Relaxed structures: Fm-3m ZrN(100) on P41212 TeO2(101)

4 cells of ZrN(100) on 1 of TeO2(101), with [001] along [010]; the film is strained by +4.3% and −2.0% in the plane and −0.1% along its normal. The learned potential PET-MAD placed the film on the substrate, for up to three pairs of terminations. DFT then relaxed up to 6 Å on each side of the interface, with the rest of the substrate held and the rest of the film rigid, and the same atoms of each slab alone.

The interface (24 N, 40 O, 20 Te and 24 Zr atoms), relaxed in r2SCAN+rVV10:
108
Lattice="4.7759 0 0 0 8.9761 0 0 0 46.08" pbc="T T F"
O 3.868 0.232 6.565
Te 4.733 7.467 6.667
O 0.721 5.413 6.808
O 4.028 2.971 7.066
Te 2.676 1.696 7.395
O 3.372 6.709 7.745
O 1.035 8.15 8.154
Te 0.17 4.393 8.29
O 1.564 3.124 8.546
O 3.112 1.051 9.133
O 1.621 5.573 9.437
Te 2.272 7.318 9.428
Te 4.685 1.395 10.577
O 0.658 7.744 10.738
O 4.13 3.183 10.789
O 3.628 5.796 11.296
Te 2.497 4.29 11.598
O 3.543 0.507 11.801
O 1.155 1.86 12.221
Te 0.109 7.053 12.424
O 1.233 5.567 12.711
O 1.731 8.14 13.235
O 3.044 3.693 13.3
Te 2.279 0.957 13.435
Te 4.667 3.952 14.631
O 0.656 1.215 14.766
O 4.119 5.744 14.832
O 3.62 8.317 15.355
Te 2.497 6.831 15.642
O 3.543 3.049 15.845
O 1.155 4.401 16.265
Te 0.109 0.618 16.468
O 1.233 8.109 16.755
O 1.731 1.705 17.278
O 3.044 6.234 17.344
Te 2.279 3.498 17.479
Te 4.667 6.493 18.675
O 0.656 3.756 18.81
O 4.119 8.285 18.875
O 3.62 1.882 19.398
Te 2.497 0.396 19.686
O 3.543 5.59 19.889
O 1.155 6.942 20.308
Te 0.132 3.198 20.525
O 1.198 1.663 20.831
O 1.788 4.173 21.237
O 3.047 8.816 21.424
Te 2.244 5.976 21.561
Te 4.637 0.074 22.655
O 0.832 6.032 22.984
O 3.96 1.859 23.138
O 3.438 4.478 23.57
O 3.784 8.041 23.904
Te 2.398 2.632 24.029
O 1.5 0.777 24.174
Te 4.524 5.647 24.574
O 0.587 4.117 25.484
O 3.03 2.461 25.819
Te 1.952 8.518 25.789
O 3.061 5.206 26.183
Zr 4.321 3.753 27.201
Zr 2.191 1.542 27.802
Zr 2.138 5.869 27.815
Zr 4.57 8.228 27.916
N 4.533 1.554 27.991
N 2.125 3.671 28.117
N 4.711 5.942 28.056
N 2.209 8.103 28.12
N 2.174 1.462 30.133
N 4.576 8.207 30.117
Zr 4.563 1.53 30.215
Zr 2.166 3.704 30.237
N 2.198 5.941 30.169
Zr 4.573 5.904 30.226
N 4.553 3.714 30.257
Zr 2.185 8.19 30.25
Zr 2.183 1.463 32.523
N 4.571 1.463 32.523
N 2.183 3.707 32.523
Zr 4.571 3.707 32.523
Zr 2.183 5.951 32.523
N 4.571 5.951 32.523
N 2.183 8.195 32.523
Zr 4.571 8.195 32.523
N 2.183 1.463 34.811
Zr 4.571 1.463 34.811
Zr 2.183 3.707 34.811
N 4.571 3.707 34.811
N 2.183 5.951 34.811
Zr 4.571 5.951 34.811
Zr 2.183 8.195 34.811
N 4.571 8.195 34.811
Zr 2.183 1.462 37.081
N 4.571 1.462 37.114
N 2.183 3.706 37.114
Zr 4.571 3.706 37.081
Zr 2.183 5.95 37.081
N 4.571 5.95 37.114
N 2.183 8.194 37.114
Zr 4.571 8.194 37.081
Zr 4.571 1.463 39.258
Zr 2.183 3.707 39.258
Zr 4.571 5.951 39.258
Zr 2.183 8.195 39.258
N 2.184 1.463 39.452
N 4.572 3.707 39.452
N 2.184 5.951 39.452
N 4.572 8.195 39.452

The strained slab of Fm-3m ZrN(100) alone (24 N and 24 Zr atoms), relaxed in r2SCAN+rVV10:
48
Lattice="4.7759 0 0 0 8.9761 0 0 0 25.6" pbc="T T F"
N 4.578 1.458 7.06
N 2.19 3.703 7.06
N 4.578 5.947 7.06
N 2.19 8.191 7.06
Zr 2.19 1.458 7.218
Zr 4.578 3.703 7.218
Zr 2.19 5.947 7.218
Zr 4.578 8.191 7.218
N 2.191 1.459 9.353
Zr 4.578 1.458 9.417
Zr 2.191 3.703 9.417
N 4.579 3.703 9.353
N 2.191 5.947 9.353
Zr 4.578 5.947 9.417
Zr 2.191 8.191 9.417
N 4.579 8.191 9.353
Zr 2.191 1.458 11.656
N 4.579 1.458 11.656
N 2.191 3.703 11.656
Zr 4.579 3.703 11.656
Zr 2.191 5.947 11.656
N 4.579 5.947 11.656
N 2.191 8.191 11.656
Zr 4.579 8.191 11.656
N 2.191 1.458 13.944
Zr 4.579 1.458 13.944
Zr 2.191 3.703 13.944
N 4.579 3.703 13.944
N 2.191 5.947 13.944
Zr 4.579 5.947 13.944
Zr 2.191 8.191 13.944
N 4.579 8.191 13.944
Zr 2.19 1.457 16.214
N 4.579 1.457 16.247
N 2.191 3.701 16.247
Zr 4.578 3.701 16.214
Zr 2.19 5.945 16.214
N 4.579 5.945 16.247
N 2.191 8.189 16.247
Zr 4.578 8.189 16.214
Zr 4.578 1.458 18.39
Zr 2.19 3.702 18.39
Zr 4.578 5.946 18.39
Zr 2.19 8.19 18.39
N 2.192 1.458 18.585
N 4.58 3.702 18.585
N 2.192 5.946 18.585
N 4.58 8.19 18.585
